Relaxed structures: R-3m PtCoO2(0001) on R-3 Y6WO12(10-11)

12 cells of PtCoO2(0001) on 2 of Y6WO12(10-11), with [2-1-10] along [10-1-2]; the film is strained by −0.2% and −0.9% in the plane and +0.4% along its normal. The learned potential PET-MAD placed the film on the substrate, for up to three pairs of terminations. DFT then relaxed up to 6 Å on each side of the interface, with the rest of the substrate held and the rest of the film rigid, and the same atoms of each slab alone.

The strained slab of R-3m PtCoO2(0001) alone (24 Co, 48 O and 24 Pt atoms), relaxed in r2SCAN+rVV10:
96
Lattice="5.4516 6.3453 0 -7.3853 6.3453 0 0 0 23.04" pbc="T T F"
Pt 0.178 2.036 6.59
Pt -2.578 2.564 6.59
Pt 1.995 4.151 6.589
Pt -0.76 4.679 6.59
Pt -3.515 5.208 6.59
Pt -6.27 5.737 6.59
Pt 3.812 6.266 6.59
Pt 1.057 6.795 6.589
Pt -1.698 7.323 6.59
Pt -4.453 7.852 6.589
Pt 0.119 9.438 6.59
Pt -2.636 9.967 6.59
O 0.169 2.041 8.652
O -2.586 2.57 8.652
O 1.987 4.156 8.652
O -0.769 4.685 8.652
O -3.523 5.214 8.652
O -6.278 5.743 8.652
O 3.804 6.271 8.652
O 1.049 6.8 8.652
O -1.706 7.329 8.652
O -4.461 7.858 8.652
O 0.111 9.444 8.652
O -2.644 9.973 8.652
Co -1.358 1.515 9.621
Co 0.459 3.63 9.621
Co -2.296 4.159 9.622
Co -5.051 4.688 9.621
Co 2.277 5.745 9.621
Co -0.478 6.274 9.621
Co -3.233 6.803 9.621
Co -5.988 7.332 9.621
Co 1.339 8.389 9.621
Co -1.416 8.918 9.621
Co -4.171 9.447 9.622
Co -2.354 11.562 9.621
O -0.129 0.459 10.602
O 1.688 2.574 10.602
O -1.067 3.103 10.602
O -3.822 3.632 10.602
O 3.505 4.689 10.602
O 0.75 5.218 10.602
O -2.005 5.747 10.602
O -4.76 6.276 10.602
O 2.567 7.333 10.602
O -0.188 7.862 10.602
O -2.942 8.391 10.602
O -1.125 10.506 10.602
Pt -0.127 0.459 12.611
Pt 1.69 2.574 12.611
Pt -1.065 3.103 12.611
Pt -3.82 3.632 12.611
Pt 3.508 4.689 12.611
Pt 0.753 5.218 12.611
Pt -2.002 5.747 12.611
Pt -4.757 6.276 12.611
Pt 2.57 7.333 12.611
Pt -0.185 7.862 12.611
Pt -2.94 8.391 12.611
Pt -1.123 10.506 12.611
O -0.121 0.46 14.579
O 1.696 2.575 14.579
O -1.059 3.104 14.579
O -3.814 3.633 14.579
O 3.513 4.691 14.579
O 0.758 5.219 14.579
O -1.997 5.748 14.579
O -4.752 6.277 14.579
O 2.575 7.334 14.579
O -0.18 7.863 14.579
O -2.935 8.392 14.579
O -1.117 10.507 14.579
Co 0.167 2.049 15.584
Co -2.587 2.578 15.584
Co 1.985 4.164 15.584
Co -0.77 4.693 15.584
Co -3.525 5.222 15.584
Co -6.28 5.75 15.584
Co 3.802 6.279 15.584
Co 1.047 6.808 15.584
Co -1.708 7.337 15.584
Co -4.463 7.866 15.584
Co 0.109 9.452 15.584
Co -2.646 9.981 15.584
O -1.358 1.522 16.462
O 0.459 3.637 16.462
O -2.296 4.166 16.462
O -5.051 4.694 16.462
O 2.276 5.752 16.462
O -0.478 6.281 16.462
O -3.233 6.81 16.462
O -5.988 7.338 16.462
O 1.339 8.396 16.462
O -1.416 8.925 16.462
O -4.171 9.453 16.462
O -2.354 11.569 16.462

The interface (24 Co, 120 O, 24 Pt, 6 W and 36 Y atoms), relaxed in r2SCAN+rVV10:
210
Lattice="5.4516 6.3453 0 -7.3853 6.3453 0 0 0 43.2" pbc="T T F"
O -3.039 7.253 6.837
O 3.379 7.253 6.837
O 0.567 2.704 6.953
O -0.4 9.049 6.953
Y -4.775 8.245 7.223
Y 1.644 8.245 7.223
O -3.413 4.144 7.701
O 3.005 4.144 7.701
Y 0.797 4.567 7.87
Y -0.17 10.912 7.87
O -6.019 6.656 8.148
O 0.4 6.656 8.148
Y -0.657 1.414 8.294
Y -1.624 7.759 8.294
O -0.98 3.817 9.064
O -1.947 10.162 9.064
O -4.101 8.564 9.385
O 2.318 8.564 9.385
W -2.797 4.142 9.49
W -3.764 10.488 9.49
O -2.63 6.002 9.667
O 3.789 6.002 9.667
O -4.756 4.468 9.937
O 1.663 4.468 9.937
Y -5.184 6.79 10.37
Y 1.234 6.79 10.37
O 0.281 1.538 10.462
O -0.686 7.883 10.462
O -2.321 3.985 11.348
O -3.288 10.331 11.348
Y 0.053 3.515 11.4
Y -0.914 9.86 11.4
Y -1.908 6.523 11.878
Y 4.51 6.523 11.878
O -6.323 5.676 11.999
O 0.095 5.676 11.999
O -4.012 7.173 12.145
O 2.406 7.173 12.145
O -0.822 2.142 12.996
O -1.789 8.487 12.996
O 1.489 3.639 13.142
O 0.522 9.984 13.142
Y -2.926 2.792 13.263
Y -3.892 9.137 13.263
Y -4.873 5.776 13.734
Y 1.546 5.776 13.734
O -2.496 5.354 13.846
O 3.923 5.354 13.846
O -5.144 7.761 14.589
O 1.274 7.761 14.589
Y 0.318 2.59 14.798
Y -0.649 8.935 14.798
O -0.076 4.934 15.233
O -1.043 11.28 15.233
O -2.151 3.307 15.493
O -3.118 9.653 15.493
W -1.934 5.22 15.693
W 4.485 5.22 15.693
O -0.749 0.787 15.892
O -1.716 7.132 15.892
O -3.792 5.506 16.152
O 2.627 5.506 16.152
Y -4.185 7.85 16.587
Y 2.234 7.85 16.587
O 1.277 2.679 16.796
O 0.31 9.024 16.796
O -1.371 5.086 17.539
O -2.338 11.431 17.539
Y -5.413 4.664 17.651
Y 1.006 4.664 17.651
Y 0.025 1.303 18.123
Y -0.942 7.648 18.123
O -5.356 6.801 18.244
O 1.062 6.801 18.244
O -2.078 1.953 18.389
O -3.045 8.298 18.389
O 0.145 3.267 19.241
O -0.822 9.612 19.241
O -3.938 4.737 19.365
O 2.455 4.753 19.381
Y -1.948 3.906 19.534
Y -2.924 10.261 19.509
O 4.815 6.447 20.042
Y -3.901 6.901 19.97
Y 2.499 6.908 19.986
O -1.544 6.451 20.094
O -4.146 8.882 20.887
O 2.296 8.878 20.931
Y 1.301 3.7 21.007
Y 0.347 10.073 21.018
O -5.613 6.037 21.224
O 0.861 6.026 21.456
O -1.245 4.448 21.817
O -2.2 10.779 21.773
W -1.95 12.66 21.876
O 0.08 1.943 22.039
W -1.01 6.328 21.961
O -0.824 8.295 22.075
O -2.857 6.648 22.427
O 3.592 6.603 22.452
Y -3.186 9.016 22.902
Y -2.198 2.643 22.957
O 2.151 3.741 23.043
O -4.182 3.811 23.06
O -6.579 6.31 23.575
Y 1.891 5.765 23.792
O -0.361 6.32 23.753
Y -4.363 5.775 24.007
Y 1.007 2.168 24.116
Y 0.032 8.69 24.177
O 2.013 7.835 24.499
O -4.326 7.992 24.493
O -0.905 3.111 24.824
O -1.983 9.413 24.804
Pt 2.202 4.862 26.348
Pt -3.208 5.96 26.44
Pt 0.487 10.296 26.441
Pt -0.507 5.687 26.543
Pt -6.115 6.392 26.533
Pt 1.516 7.641 26.526
Pt -4.35 8.462 26.512
Pt -2.406 10.616 26.512
Pt 0.192 2.919 26.624
Pt -2.255 3.42 26.576
Pt 4.11 6.831 26.578
Pt -1.573 8.254 26.57
O 1.284 7.613 28.548
O -4.261 8.661 28.549
O 0.435 2.858 28.603
O -2.409 3.414 28.586
O 2.206 4.978 28.644
O -0.54 5.518 28.572
O 4.033 7.085 28.627
O -1.478 8.102 28.582
O -2.442 10.817 28.561
O -3.32 6.029 28.683
O -6.041 6.549 28.66
O 0.326 10.266 28.676
Co -1.134 2.341 29.565
Co 0.701 4.456 29.575
Co -2.088 4.985 29.578
Co -4.83 5.499 29.624
Co 2.5 6.556 29.575
Co -0.252 7.087 29.552
Co -3.019 7.609 29.577
Co -5.757 8.145 29.579
Co 1.543 9.21 29.579
Co -1.198 9.732 29.571
Co -3.963 10.27 29.56
Co -2.135 12.375 29.58
O -0.844 3.921 30.544
O 0.969 6.044 30.549
O 2.8 8.158 30.543
O 0.023 8.668 30.55
O -2.731 9.21 30.539
O 0.088 1.284 30.554
O 1.912 3.397 30.554
O -3.593 4.436 30.57
O 3.718 5.5 30.553
O -1.774 6.569 30.552
O -4.536 7.113 30.566
O -0.929 11.306 30.563
Pt 0.089 1.278 32.56
Pt 1.906 3.393 32.56
Pt -0.849 3.922 32.56
Pt -3.604 4.45 32.56
Pt 3.723 5.508 32.56
Pt 0.968 6.037 32.56
Pt -1.787 6.565 32.56
Pt -4.542 7.094 32.56
Pt 2.785 8.152 32.56
Pt 0.031 8.68 32.56
Pt -2.724 9.209 32.56
Pt -0.907 11.324 32.56
O 0.094 1.279 34.529
O 1.911 3.394 34.529
O -0.844 3.923 34.529
O -3.599 4.452 34.529
O 3.729 5.509 34.529
O 0.974 6.038 34.529
O -1.781 6.567 34.529
O -4.536 7.096 34.529
O 2.791 8.153 34.529
O 0.036 8.682 34.529
O -2.719 9.211 34.529
O -0.902 11.326 34.529
Co 0.383 2.868 35.534
Co -2.372 3.397 35.534
Co 2.2 4.983 35.534
Co -0.555 5.512 35.534
Co -3.31 6.04 35.534
Co -6.065 6.569 35.534
Co 4.018 7.098 35.534
Co 1.263 7.627 35.534
Co -1.492 8.155 35.534
Co -4.247 8.684 35.534
Co 0.325 10.271 35.534
Co -2.43 10.799 35.534
O -1.142 2.341 36.411
O 0.675 4.456 36.411
O -2.08 4.984 36.411
O -4.835 5.513 36.411
O 2.492 6.571 36.411
O -0.263 7.099 36.411
O -3.018 7.628 36.411
O -5.773 8.157 36.411
O 1.554 9.214 36.411
O -1.201 9.743 36.411
O -3.956 10.272 36.411
O -2.138 12.387 36.411

The interface (24 Co, 120 O, 24 Pt, 6 W and 36 Y atoms), relaxed in r2SCAN+rVV10:
210
Lattice="5.4516 6.3453 0 -7.3853 6.3453 0 0 0 43.2" pbc="T T F"
O -3.104 2.957 6.861
O -4.07 9.302 6.861
Y -1.005 2.535 6.986
Y -1.972 8.88 6.986
O -0.96 4.581 7.438
O -1.926 10.927 7.438
Y -3.055 5.119 7.486
Y 3.364 5.119 7.486
O -4.982 6.046 7.572
O 1.437 6.046 7.572
O -2.642 7.29 8.314
O 3.776 7.29 8.314
O 0.517 2.553 8.561
Y -4.852 7.969 8.567
Y 1.567 7.969 8.567
O -0.449 8.898 8.561
Y 0.474 4.734 9.093
Y -0.493 11.079 9.093
O -3.574 4.269 9.381
O 2.845 4.269 9.381
O -6.118 6.669 10.05
O 0.3 6.669 10.05
Y -0.646 1.453 10.254
Y -1.613 7.798 10.254
O -1.067 3.812 10.68
O -2.034 10.157 10.68
O -4.063 8.526 10.921
O 2.356 8.526 10.921
W -2.922 4.072 11.192
W 3.497 4.072 11.192
O -2.678 6.007 11.359
O 3.741 6.007 11.359
O -4.735 4.374 11.714
O 1.683 4.374 11.714
Y -5.152 6.725 12.054
Y 1.267 6.725 12.054
O 0.31 1.553 12.263
O -0.657 7.899 12.263
O -2.338 3.96 13.006
O -3.305 10.306 13.006
Y 0.039 3.539 13.119
Y -0.928 9.884 13.119
Y -1.908 6.523 13.59
Y 4.51 6.523 13.59
O -6.323 5.676 13.711
O 0.095 5.676 13.711
O -4.012 7.173 13.856
O 2.406 7.173 13.856
O -0.822 2.142 14.708
O -1.789 8.487 14.708
O 1.489 3.639 14.853
O 0.522 9.984 14.853
Y -2.926 2.792 14.974
Y -3.892 9.137 14.974
Y -4.873 5.776 15.445
Y 1.546 5.776 15.445
O -2.496 5.354 15.558
O 3.923 5.354 15.558
O -5.144 7.761 16.301
O 1.274 7.761 16.301
Y 0.318 2.59 16.51
Y -0.649 8.935 16.51
O -0.076 4.934 16.945
O -1.043 11.28 16.945
O -2.151 3.307 17.205
O -3.118 9.653 17.205
W -1.934 5.22 17.404
W 4.485 5.22 17.404
O -0.749 0.787 17.604
O -1.716 7.132 17.604
O -3.792 5.506 17.864
O 2.627 5.506 17.864
Y -4.185 7.85 18.299
Y 2.234 7.85 18.299
O 1.277 2.679 18.508
O 0.31 9.024 18.508
O -1.371 5.086 19.251
O -2.338 11.431 19.251
Y -5.413 4.664 19.363
Y 1.006 4.664 19.363
Y 0.018 1.343 19.886
O -5.375 6.804 19.934
O 1.053 6.799 19.942
Y -0.943 7.666 19.888
O -2.077 1.989 20.082
O -3.055 8.317 20.083
O -0.807 9.639 20.944
O 0.195 3.246 21.046
O -4.012 4.774 21.124
O 2.441 4.769 21.122
Y -2.938 10.29 21.138
Y -1.946 4.004 21.192
Y -3.956 6.911 21.625
Y 2.483 6.925 21.667
O -1.711 6.387 21.814
O 4.751 6.593 21.953
O -4.156 8.883 22.531
O 2.24 8.937 22.517
Y 0.308 10.133 22.815
Y 1.334 3.727 22.911
O 0.95 6.018 23.088
O -5.608 6.225 23.184
O -2.039 10.751 23.233
O -1.03 4.403 23.313
O -0.703 8.185 23.38
W -0.766 6.354 23.641
W -1.908 12.633 23.759
Y -2.825 8.927 24.221
O 0.179 1.869 24.276
Y -2.03 2.666 24.291
O 3.537 6.647 24.268
O -2.571 6.685 24.416
O -4.023 3.758 24.813
O 2.612 3.859 24.818
Pt 0.106 6.687 26.076
Pt -1.64 11.956 26.157
Pt 3.1 6.437 26.312
Pt -0.301 1.939 26.428
Pt 1.297 4.148 26.43
Pt -1.413 4.534 26.44
Pt -2.536 7.007 26.44
Pt -0.938 9.293 26.379
Pt -4.383 4.951 26.471
Pt -5.131 7.59 26.462
Pt 1.788 8.915 26.505
Pt -3.655 10.027 26.54
O -0.618 1.955 28.426
O 2.981 6.211 28.388
O 1.114 4.11 28.463
O -1.606 4.562 28.526
O -4.379 5.158 28.49
O 0.222 6.718 28.489
O -2.516 7.224 28.456
O -5.255 7.773 28.51
O 2.025 8.769 28.488
O -0.714 9.351 28.548
O -3.41 9.898 28.508
O -1.626 11.993 28.488
Co 0.589 0.891 29.443
Co 2.4 3.034 29.444
Co 4.229 5.149 29.437
Co 1.447 5.677 29.427
Co 3.277 7.757 29.42
Co -0.366 3.541 29.452
Co -3.131 4.056 29.456
Co -1.291 6.175 29.45
Co -4.05 6.72 29.46
Co 0.508 8.277 29.474
Co -2.221 8.827 29.468
Co -0.43 10.949 29.473
O 0.879 2.494 30.415
O -1.895 2.995 30.42
O 2.688 4.62 30.41
O -0.065 5.13 30.428
O -2.831 5.644 30.426
O -5.578 6.202 30.435
O 4.507 6.73 30.412
O 1.77 7.236 30.424
O -1.016 7.758 30.438
O -3.768 8.315 30.427
O 0.804 9.884 30.437
O -1.957 10.424 30.438
Pt 0.869 2.488 32.434
Pt -1.886 3.016 32.434
Pt 2.686 4.603 32.434
Pt -0.068 5.131 32.434
Pt -2.823 5.66 32.434
Pt -5.578 6.189 32.434
Pt 4.504 6.718 32.434
Pt 1.749 7.247 32.434
Pt -1.006 7.775 32.434
Pt -3.761 8.304 32.434
Pt 0.811 9.89 32.434
Pt -1.944 10.419 32.434
O 0.875 2.489 34.402
O -1.88 3.018 34.402
O 2.692 4.604 34.402
O -0.063 5.133 34.402
O -2.818 5.662 34.402
O -5.573 6.19 34.402
O 4.509 6.719 34.402
O 1.754 7.248 34.402
O -1.001 7.777 34.402
O -3.756 8.306 34.402
O 0.816 9.892 34.402
O -1.939 10.421 34.402
Co -0.654 1.963 35.407
Co 1.164 4.078 35.407
Co -1.591 4.606 35.407
Co -4.346 5.135 35.407
Co 2.981 6.193 35.407
Co 0.226 6.722 35.407
Co -2.529 7.25 35.407
Co -5.284 7.779 35.407
Co 2.043 8.837 35.407
Co -0.712 9.366 35.407
Co -3.467 9.894 35.407
Co -1.65 12.009 35.407
O 0.576 0.907 36.285
O 2.393 3.022 36.285
O -0.362 3.551 36.285
O -3.117 4.079 36.285
O 4.21 5.137 36.285
O 1.455 5.666 36.285
O -1.3 6.194 36.285
O -4.055 6.723 36.285
O 3.273 7.781 36.285
O 0.518 8.309 36.285
O -2.237 8.838 36.285
O -0.42 10.953 36.285
